Relaxed structures: Pm-3m TbHg(110) on P-3m1 Ni2In3(01-11)

6 cells of TbHg(110) on 4 of Ni2In3(01-11), with [1-12] along [2-1-10]; the film is strained by +1.4% and −3.3% in the plane and +1.0% along its normal. The learned potential PET-MAD placed the film on the substrate, for up to three pairs of terminations. DFT then relaxed up to 6 Å on each side of the interface, with the rest of the substrate held and the rest of the film rigid, and the same atoms of each slab alone.

The interface (30 Hg, 48 In, 32 Ni and 30 Tb atoms), relaxed in r2SCAN+rVV10:
140
Lattice="-8.7541 0 0 0 -12.9735 0 0 0 38.4" pbc="T T F"
In -8.752 -10.011 7.407
In -4.375 -10.011 7.407
In -6.564 -3.524 7.407
In -2.186 -3.524 7.407
Ni -6.563 -11.508 7.887
Ni -2.186 -11.508 7.887
Ni -8.752 -5.021 7.887
Ni -4.375 -5.021 7.887
In -8.752 -12.95 8.04
In -4.374 -12.95 8.04
In -6.563 -6.463 8.04
In -2.186 -6.463 8.04
Ni -8.751 -7.66 8.839
Ni -4.374 -7.66 8.839
Ni -6.562 -1.173 8.839
Ni -2.185 -1.173 8.839
In -6.564 -9.279 9.234
In -2.187 -9.279 9.234
In -8.753 -2.792 9.234
In -4.376 -2.792 9.234
In -6.566 -12.07 10.404
In -2.189 -12.07 10.404
In -4.378 -5.583 10.404
In 0 -5.583 10.404
Ni -6.564 -7.185 10.763
Ni -2.187 -7.185 10.763
Ni -8.752 -0.698 10.763
Ni -4.375 -0.698 10.763
In -8.752 -8.558 11.322
In -4.375 -8.558 11.322
In -6.564 -2.071 11.322
In -2.187 -2.071 11.322
Ni -6.563 -9.897 11.941
Ni -2.186 -9.897 11.941
Ni -8.752 -3.41 11.941
Ni -4.374 -3.41 11.941
In -4.377 -11.531 12.285
In 0 -11.531 12.285
In -6.566 -5.044 12.285
In -2.189 -5.044 12.285
In -6.571 -7.776 13.449
In -4.277 -1.31 13.441
In -0.074 -1.296 13.418
In -2.183 -7.774 13.474
Ni -4.371 -9.409 13.796
Ni -0.022 -9.403 13.828
Ni -6.54 -2.917 13.751
Ni -2.177 -2.935 13.853
In -2.186 -10.786 14.43
In -6.589 -10.722 14.408
In -8.75 -4.308 14.374
In -4.353 -4.328 14.399
Ni -4.377 -12.114 14.887
Ni -0.014 -12.115 15.005
Ni -6.566 -5.678 15.007
Ni -2.165 -5.613 15.015
In -6.587 -0.672 15.11
In -4.383 -7.251 15.429
In -8.734 -7.27 15.462
In -2.113 -0.762 15.493
In -6.514 -3.497 16.315
In -4.412 -10.029 16.422
In -0.039 -10.009 16.519
In -2.204 -3.488 16.59
Ni -8.737 -5.086 16.84
Ni -6.599 -11.687 16.878
Ni -4.338 -5.159 16.961
Ni -2.253 -11.608 17.073
In -4.396 -0.073 17.338
In -2.092 -6.348 17.626
Ni -6.587 -1.231 17.608
In -0.045 -12.803 17.743
In -6.622 -6.265 17.729
Ni -4.457 -7.633 18.104
In -8.575 -2.77 18.12
In -6.463 -9.418 18.235
In -2.38 -9.189 18.208
Ni -8.714 -7.941 18.192
In -4.551 -2.952 18.332
Ni -2.238 -1.288 18.277
Tb -3.382 -11.859 19.983
Tb -4.087 -5.682 20.017
Tb -0.28 -10.207 20.052
Tb -6.642 -1.075 20.143
Hg -0.95 -6.749 20.363
Hg -6.93 -4.34 20.375
Tb -1.223 -3.721 20.511
Hg -3.909 -8.781 20.615
Tb -6.78 -7.567 20.623
Hg -0.871 -0.462 20.594
Hg -6.266 -11.041 20.663
Hg -3.666 -1.98 20.749
Hg -2.195 -10.893 22.8
Hg -8.144 -2.353 22.791
Tb -5.245 -3.393 22.937
Hg -5.162 -0.152 22.911
Tb -8.118 -12.13 23.013
Hg -8.159 -8.993 22.988
Tb -2.24 -7.717 22.972
Hg -5.16 -6.553 23.084
Tb -8.154 -5.547 23.078
Tb -5.155 -9.904 23.152
Hg -2.409 -4.522 23.156
Tb -2.271 -1.184 23.186
Tb -3.761 -12.058 25.65
Hg -6.679 -10.977 25.65
Tb -0.843 -9.896 25.65
Hg -3.761 -8.815 25.65
Tb -6.679 -7.734 25.65
Hg -0.843 -6.653 25.65
Tb -3.761 -5.572 25.65
Hg -6.679 -4.49 25.65
Tb -0.843 -3.409 25.65
Hg -3.761 -2.328 25.65
Tb -6.679 -1.247 25.65
Hg -0.843 -0.166 25.65
Tb -8.132 -12.064 28.278
Hg -2.295 -10.982 28.308
Tb -5.214 -9.902 28.278
Hg -8.131 -8.82 28.308
Tb -2.296 -7.739 28.278
Hg -5.213 -6.658 28.308
Tb -8.132 -5.577 28.278
Hg -2.295 -4.496 28.308
Tb -5.214 -3.415 28.278
Hg -8.131 -2.333 28.308
Tb -2.296 -1.253 28.278
Hg -5.213 -0.171 28.308
Tb -3.755 -12.072 30.91
Hg -6.673 -10.986 30.945
Tb -0.837 -9.91 30.91
Hg -3.755 -8.823 30.945
Tb -6.673 -7.748 30.91
Hg -0.837 -6.661 30.945
Tb -3.755 -5.586 30.91
Hg -6.673 -4.499 30.945
Tb -0.837 -3.423 30.91
Hg -3.755 -2.337 30.945
Tb -6.673 -1.261 30.91
Hg -0.837 -0.174 30.945

The strained slab of Pm-3m TbHg(110) alone (30 Hg and 30 Tb atoms), relaxed in r2SCAN+rVV10:
60
Lattice="-8.7541 0 0 0 -12.9735 0 0 0 24" pbc="T T F"
Tb -3.736 -12.069 6.801
Tb -0.818 -9.907 6.801
Tb -6.654 -7.745 6.801
Tb -3.736 -5.582 6.801
Tb -0.818 -3.42 6.801
Tb -6.654 -1.258 6.801
Hg -6.654 -10.988 6.87
Hg -3.736 -8.825 6.87
Hg -0.818 -6.663 6.87
Hg -6.654 -4.501 6.87
Hg -3.736 -2.339 6.87
Hg -0.818 -0.177 6.87
Hg -2.277 -10.988 9.334
Hg -8.113 -8.826 9.334
Hg -5.195 -6.663 9.334
Hg -2.277 -4.501 9.334
Hg -8.113 -2.339 9.334
Hg -5.195 -0.177 9.334
Tb -8.113 -12.068 9.419
Tb -5.195 -9.906 9.419
Tb -2.277 -7.744 9.419
Tb -8.113 -5.582 9.419
Tb -5.195 -3.419 9.419
Tb -2.277 -1.257 9.419
Tb -3.739 -12.067 12
Hg -6.657 -10.986 12
Tb -0.821 -9.904 12
Hg -3.739 -8.823 12
Tb -6.657 -7.742 12
Hg -0.821 -6.661 12
Tb -3.739 -5.58 12
Hg -6.657 -4.499 12
Tb -0.821 -3.418 12
Hg -3.739 -2.337 12
Tb -6.657 -1.255 12
Hg -0.821 -0.174 12
Tb -8.109 -12.072 14.628
Tb -5.191 -9.91 14.628
Tb -2.273 -7.747 14.628
Tb -8.109 -5.585 14.628
Tb -5.191 -3.423 14.628
Tb -2.273 -1.261 14.628
Hg -2.273 -10.991 14.658
Hg -8.109 -8.828 14.658
Hg -5.191 -6.666 14.658
Hg -2.273 -4.504 14.658
Hg -8.109 -2.342 14.658
Hg -5.191 -0.179 14.658
Tb -3.733 -12.081 17.26
Hg -6.651 -10.994 17.295
Tb -0.815 -9.918 17.26
Hg -3.733 -8.832 17.295
Tb -6.651 -7.756 17.26
Hg -0.815 -6.669 17.295
Tb -3.733 -5.594 17.26
Hg -6.651 -4.507 17.295
Tb -0.815 -3.432 17.26
Hg -3.733 -2.345 17.295
Tb -6.651 -1.269 17.26
Hg -0.815 -0.182 17.295
